Relaxed structures: F-43m InP(110) on Fm-3m BaS(100)

5 cells of InP(110) on 6 of BaS(100), with [1-11] along [01-3]; the film is strained by +3.0% and −2.9% in the plane and −0.5% along its normal. The learned potential PET-MAD placed the film on the substrate, for up to three pairs of terminations. DFT then relaxed up to 6 Å on each side of the interface, with the rest of the substrate held and the rest of the film rigid, and the same atoms of each slab alone.

The interface (36 Ba, 55 In, 55 P and 36 S atoms), relaxed in r2SCAN+rVV10:
182
Lattice="4.517 9.034 0 -9.034 9.034 0 0 0 53.76" pbc="T T F"
S 0.002 0.002 6.944
Ba -2.255 2.259 6.938
S -4.515 4.519 6.944
S 0.002 4.519 6.944
Ba -6.772 6.776 6.938
Ba -2.255 6.776 6.938
Ba 2.262 6.776 6.938
S -4.515 9.036 6.944
S 0.002 9.036 6.944
Ba -6.772 11.293 6.938
Ba -2.255 11.293 6.938
S -4.515 13.553 6.944
S -2.257 2.264 10.07
Ba -4.513 4.521 10.078
Ba 0.004 4.521 10.078
S -6.774 6.781 10.07
S -2.257 6.781 10.07
S 2.26 6.781 10.07
Ba -9.03 9.038 10.078
Ba -4.513 9.038 10.078
Ba 0.004 9.038 10.078
S -6.774 11.298 10.07
S -2.257 11.298 10.07
Ba -4.513 13.555 10.078
S 0 0 13.287
Ba -2.258 2.258 13.287
S -4.517 4.517 13.287
S 0 4.517 13.287
Ba -6.776 6.775 13.287
Ba -2.259 6.775 13.287
Ba 2.259 6.775 13.287
S -4.517 9.034 13.287
S 0 9.034 13.287
Ba -6.776 11.293 13.287
Ba -2.259 11.292 13.287
S -4.517 13.551 13.287
Ba 0 0 16.48
S -2.258 2.258 16.48
Ba -4.517 4.517 16.48
Ba 0 4.517 16.48
S -6.776 6.775 16.48
S -2.259 6.775 16.48
S 2.259 6.775 16.48
Ba -4.517 9.034 16.48
Ba 0 9.034 16.48
S -6.776 11.293 16.48
S -2.259 11.292 16.48
Ba -4.517 13.551 16.48
S -4.506 4.54 19.649
Ba 2.265 6.757 19.641
Ba -6.802 11.315 19.65
Ba -2.268 11.25 19.62
Ba -2.223 2.237 19.698
S -0.077 4.566 19.726
Ba -6.758 6.774 19.66
Ba -2.305 6.819 19.731
S -8.988 8.998 19.716
S 0.008 8.999 19.697
S -4.46 13.562 19.653
S -4.584 9.027 19.796
S -2.125 11.191 22.608
S 2.309 6.711 22.662
S -6.83 11.465 22.679
Ba 0.092 8.991 22.839
Ba 0.037 13.378 22.784
Ba -4.519 13.515 22.777
S -2.152 2.214 22.853
Ba 0.018 4.581 22.948
Ba -4.489 18.037 22.954
S -2.556 6.976 23.099
Ba -4.583 9.359 23.168
S -2.275 15.628 23.55
In -2.857 6.743 25.745
P -3.434 12.1 25.678
P -0.356 6.526 25.809
P 3.035 8.421 25.846
P -6.996 10.18 25.799
In -2.163 14.387 25.821
P -4.237 4.661 25.88
In -5.789 12.266 26.433
In -0.331 1.477 26.518
In 0.684 8.647 26.579
P -3.757 8.435 27.695
In -2.801 10.807 27.811
In -6.271 8.916 27.906
P -2.869 15.681 27.935
In 0.021 5.41 28.048
In 0.862 12.634 28.041
In -5.332 16.184 27.967
P -1.147 3.162 28.133
P -0.282 10.36 28.081
P -6.541 13.951 28.114
In -3.193 7.258 29.95
P 2.969 8.49 30.05
P -6.931 10.264 30.031
P -3.335 12.07 30.02
In -2.259 14.38 30.046
In -0.393 1.723 30.127
P -4.271 4.943 30.105
P -0.699 6.725 30.099
In 0.465 8.971 30.118
In -5.819 12.551 30.13
P -1.104 3.091 32.136
In 0.014 5.37 32.137
P -3.814 8.511 32.136
In -6.31 8.984 32.137
P -0.2 10.318 32.136
In -2.696 10.791 32.137
In 0.918 12.598 32.137
P -6.524 13.931 32.136
P -2.91 15.738 32.136
In -5.406 16.211 32.137
In -0.438 1.757 34.207
P -4.265 4.897 34.206
P -0.652 6.704 34.206
In -3.148 7.177 34.207
P 2.962 8.511 34.206
In 0.466 8.984 34.207
P -6.976 10.318 34.206
P -3.362 12.125 34.206
In -5.858 12.598 34.207
In -2.244 14.404 34.207
P -1.104 3.091 36.276
In 0.014 5.37 36.277
P -3.814 8.511 36.276
In -6.31 8.984 36.277
P -0.2 10.318 36.276
In -2.696 10.791 36.277
In 0.918 12.598 36.277
P -6.524 13.931 36.276
P -2.91 15.738 36.276
In -5.406 16.211 36.277
In -0.438 1.757 38.347
P -4.265 4.897 38.346
P -0.652 6.704 38.346
In -3.148 7.177 38.347
P 2.962 8.511 38.346
In 0.466 8.984 38.347
P -6.976 10.318 38.346
P -3.362 12.125 38.346
In -5.858 12.598 38.347
In -2.244 14.404 38.347
P -1.104 3.091 40.416
In 0.014 5.37 40.417
P -3.814 8.511 40.416
In -6.31 8.984 40.417
P -0.2 10.318 40.416
In -2.696 10.791 40.417
In 0.918 12.598 40.417
P -6.524 13.931 40.416
P -2.91 15.738 40.416
In -5.406 16.211 40.417
In -0.426 1.74 42.447
In -3.136 7.16 42.447
In 0.477 8.967 42.447
In -5.847 12.581 42.447
In -2.233 14.387 42.447
P -4.25 4.872 42.508
P -0.637 6.678 42.508
P 2.977 8.485 42.508
P -6.961 10.292 42.508
P -3.347 12.099 42.508
P -1.099 3.091 44.528
P -3.809 8.511 44.528
P -0.195 10.318 44.528
P -6.519 13.931 44.528
P -2.906 15.738 44.528
In 0.023 5.365 44.635
In -6.301 8.979 44.635
In -2.688 10.786 44.635
In 0.926 12.592 44.635
In -5.398 16.206 44.635
In -0.248 1.384 46.15
In -2.958 6.804 46.15
In 0.656 8.611 46.15
In -5.668 12.225 46.15
In -2.055 14.031 46.15
P -4.191 4.755 46.835
P -0.578 6.561 46.835
P 3.036 8.368 46.835
P -6.901 10.175 46.835
P -3.288 11.982 46.835

The strained slab of F-43m InP(110) alone (55 In and 55 P atoms), relaxed in r2SCAN+rVV10:
110
Lattice="4.517 9.034 0 -9.034 9.034 0 0 0 34.56" pbc="T T F"
P -4.187 4.739 6.709
P -0.574 6.546 6.709
P 3.04 8.353 6.709
P -6.898 10.16 6.709
P -3.284 11.967 6.709
In -0.246 1.374 7.395
In -2.956 6.794 7.395
In 0.658 8.601 7.395
In -5.666 12.215 7.395
In -2.053 14.021 7.395
In 0.016 5.366 8.906
In -6.308 8.98 8.907
In -2.694 10.787 8.906
In 0.92 12.593 8.907
In -5.404 16.207 8.906
P -1.102 3.087 9.024
P -3.813 8.507 9.024
P -0.199 10.314 9.024
P -6.523 13.928 9.024
P -2.909 15.734 9.024
P -4.252 4.865 11.045
P -0.638 6.672 11.045
P 2.976 8.479 11.045
P -6.962 10.286 11.045
P -3.348 12.092 11.045
In -0.427 1.734 11.101
In -3.137 7.154 11.101
In 0.476 8.961 11.101
In -5.847 12.575 11.101
In -2.234 14.382 11.101
P -1.104 3.085 13.14
In 0.014 5.365 13.14
P -3.814 8.506 13.14
In -6.31 8.979 13.14
P -0.201 10.313 13.14
In -2.697 10.786 13.14
In 0.917 12.592 13.14
P -6.524 13.926 13.14
P -2.911 15.733 13.14
In -5.407 16.206 13.14
In -0.438 1.752 15.21
P -4.266 4.892 15.21
P -0.652 6.699 15.21
In -3.148 7.172 15.21
P 2.961 8.506 15.21
In 0.465 8.979 15.21
P -6.976 10.313 15.21
P -3.363 12.119 15.21
In -5.859 12.592 15.21
In -2.245 14.399 15.21
P -1.104 3.085 17.28
In 0.014 5.365 17.28
P -3.814 8.506 17.28
In -6.31 8.979 17.28
P -0.201 10.313 17.28
In -2.697 10.786 17.28
In 0.917 12.592 17.28
P -6.524 13.926 17.28
P -2.911 15.733 17.28
In -5.407 16.206 17.28
P -4.266 4.892 19.35
P -0.652 6.699 19.35
P 2.961 8.506 19.35
P -6.976 10.313 19.35
P -3.363 12.119 19.35
In -0.438 1.752 19.35
In -3.148 7.172 19.35
In 0.465 8.979 19.35
In -5.859 12.592 19.35
In -2.245 14.399 19.35
P -1.104 3.085 21.42
In 0.014 5.365 21.42
P -3.814 8.506 21.42
In -6.31 8.979 21.42
P -0.201 10.313 21.42
In -2.697 10.786 21.42
In 0.917 12.592 21.42
P -6.524 13.926 21.42
P -2.911 15.733 21.42
In -5.407 16.206 21.42
In -0.427 1.735 23.451
P -4.251 4.866 23.511
P -0.637 6.673 23.511
In -3.137 7.155 23.451
P 2.976 8.48 23.511
In 0.477 8.962 23.451
P -6.961 10.287 23.511
P -3.348 12.094 23.511
In -5.847 12.575 23.451
In -2.233 14.382 23.451
P -1.099 3.085 25.531
P -3.809 8.506 25.531
P -0.196 10.312 25.531
P -6.52 13.926 25.531
P -2.906 15.733 25.531
In 0.022 5.36 25.639
In -6.302 8.973 25.639
In -2.688 10.78 25.639
In 0.925 12.587 25.639
In -5.398 16.201 25.639
In -0.248 1.378 27.153
In -2.958 6.799 27.153
In 0.655 8.606 27.153
In -5.669 12.219 27.153
In -2.055 14.026 27.153
P -4.192 4.749 27.838
P -0.578 6.556 27.838
P 3.036 8.363 27.838
P -6.902 10.17 27.838
P -3.288 11.976 27.838
